Relaxed structures: MgBi2O6

In MgBi2O6, every Mg atom was replaced by Mn, Cd or Pb. Each began in the structure of MgBi2O6, and the atoms and the lattice relaxed within its symmetry.

MgBi2O6 (P-31m), relaxed in PBEsol (Quantum ESPRESSO):
{"group": "P-31m", "cell": {"a": 5.471, "c": 4.507}, "sites": [["Bi", "2d", "1/3", "2/3", 0.5], ["Mg", "1a", 0, 0, 0], ["O", "6k", 0, 0.3403, 0.2502]]}

MnBi2O6 (P-31m), held on the lattice of MgBi2O6, spin-polarized, relaxed in r2SCAN (VASP) (doubtful: the cell's symmetry or starting geometry may have kept it from a lower structure):
{"group": "P-31m", "cell": {"a": 5.451, "c": 4.503}, "sites": [["Bi", "2d", "1/3", "2/3", 0.5], ["Mn", "1a", 0, 0, 0], ["O", "6k", 0, 0.3047, 0.2341]]}

MnBi2O6 (P-31m), held on the lattice of MgBi2O6, spin-polarized, relaxed in PBEsol (Quantum ESPRESSO):
{"group": "P-31m", "cell": {"a": 5.471, "c": 4.509}, "sites": [["Bi", "2d", "1/3", "2/3", 0.5], ["Mn", "1a", 0, 0, 0], ["O", "6k", 0, 0.2955, 0.2301]]}
